Relaxed structures: I41/amd Sn(101) on Pnma MoGe2(100)

3 cells of Sn(101) on 2 of MoGe2(100), with [10-1] along [010]; the film is strained by +3.8% and −2.2% in the plane and −0.2% along its normal. The learned potential PET-MAD placed the film on the substrate, for up to three pairs of terminations. DFT then relaxed up to 6 Å on each side of the interface, with the rest of the substrate held and the rest of the film rigid, and the same atoms of each slab alone.

The interface (Ge32Mo16Sn30), relaxed in r2SCAN+rVV10:
78
Lattice="-6.9025 0 0 -3.4513 -8.5604 0 0 0 38.4" pbc="T T F"
Ge -6.035 -0.971 6.673
Ge -2.584 -0.971 6.673
Ge -6.044 -4.645 6.953
Ge -2.593 -4.645 6.953
Mo -7.768 -2.811 7.713
Mo -4.317 -2.811 7.713
Mo -9.491 -7.099 7.799
Mo -6.039 -7.099 7.799
Ge -4.311 -0.353 8.422
Ge -0.86 -0.353 8.422
Ge -7.765 -5.428 8.849
Ge -4.314 -5.428 8.849
Ge -6.04 -3.17 9.632
Ge -2.589 -3.17 9.632
Ge -9.489 -8.221 10.127
Ge -6.038 -8.221 10.127
Mo -6.04 -5.759 10.877
Mo -2.589 -5.759 10.877
Mo -4.314 -1.484 10.852
Mo -0.862 -1.484 10.852
Ge -7.765 -3.939 11.57
Ge -4.314 -3.939 11.57
Ge -7.765 -7.437 12.014
Ge -4.314 -7.437 12.014
Ge -6.04 -1.124 12.816
Ge -2.588 -1.124 12.816
Ge -6.042 -4.618 13.289
Ge -2.592 -4.616 13.287
Mo -9.496 -7.088 14.011
Mo -6.042 -7.091 14.006
Mo -7.767 -2.812 14.015
Mo -4.318 -2.811 14.016
Ge -0.858 -0.353 14.721
Ge -4.331 -0.346 14.722
Ge -7.773 -5.396 15.186
Ge -4.317 -5.4 15.182
Ge -6.056 -3.157 16.023
Ge -2.583 -3.147 16.009
Ge -6.037 -8.224 16.418
Ge -9.512 -8.219 16.465
Mo -6.051 -5.726 17.144
Mo -2.591 -5.727 17.157
Mo -4.318 -1.462 17.156
Mo -0.877 -1.469 17.177
Ge -4.297 -3.955 17.938
Ge -7.789 -3.976 18.02
Ge -7.728 -7.465 18.199
Ge -4.377 -7.454 18.244
Sn -6.029 -1.586 19.421
Sn -2.619 -1.487 19.398
Sn -5.957 -4.533 20.093
Sn -9.494 -7.236 20.308
Sn -2.7 -4.368 20.341
Sn -6.166 -7.363 20.767
Sn -4.078 -1.681 22.438
Sn -7.577 -4.408 22.732
Sn -4.048 -7.364 22.918
Sn -7.97 -7.402 23.419
Sn -4.648 -4.427 23.534
Sn -1.308 -1.603 23.533
Sn -5.652 -7.276 25.428
Sn -2.201 -4.423 25.428
Sn -5.652 -1.569 25.428
Sn -9.625 -7.276 26.311
Sn -6.174 -4.423 26.311
Sn -2.722 -1.569 26.311
Sn -7.262 -7.278 28.231
Sn -3.811 -4.424 28.231
Sn -7.262 -1.571 28.231
Sn -4.323 -7.276 29.117
Sn -7.774 -4.422 29.117
Sn -4.323 -1.569 29.117
Sn -8.732 -7.282 30.96
Sn -5.281 -4.429 30.96
Sn -1.83 -1.575 30.96
Sn -5.881 -7.28 31.75
Sn -2.43 -4.427 31.75
Sn -5.881 -1.573 31.75

The strained slab of I41/amd Sn(101) alone (Sn30), relaxed in r2SCAN+rVV10:
30
Lattice="-6.9025 0 0 -3.4513 -8.5604 0 0 0 25.6" pbc="T T F"
Sn -2.625 -1.717 6.839
Sn -9.331 -7.441 7.42
Sn -5.904 -4.535 7.403
Sn -6.432 -7.458 7.732
Sn -3.004 -4.534 7.765
Sn -6.736 -1.703 7.848
Sn -4.142 -1.687 9.534
Sn -4.279 -7.376 9.825
Sn -7.731 -4.563 9.824
Sn -8.112 -7.44 10.473
Sn -4.686 -4.481 10.467
Sn -1.218 -1.684 10.548
Sn -5.795 -7.382 12.485
Sn -2.344 -4.528 12.485
Sn -5.795 -1.675 12.485
Sn -9.767 -7.381 13.368
Sn -6.316 -4.528 13.368
Sn -2.865 -1.674 13.368
Sn -7.405 -7.383 15.288
Sn -3.953 -4.53 15.288
Sn -7.405 -1.676 15.288
Sn -4.465 -7.381 16.174
Sn -7.917 -4.527 16.174
Sn -4.465 -1.674 16.174
Sn -8.875 -7.388 18.017
Sn -5.423 -4.534 18.017
Sn -1.972 -1.681 18.017
Sn -6.024 -7.386 18.807
Sn -2.573 -4.532 18.807
Sn -6.024 -1.679 18.807
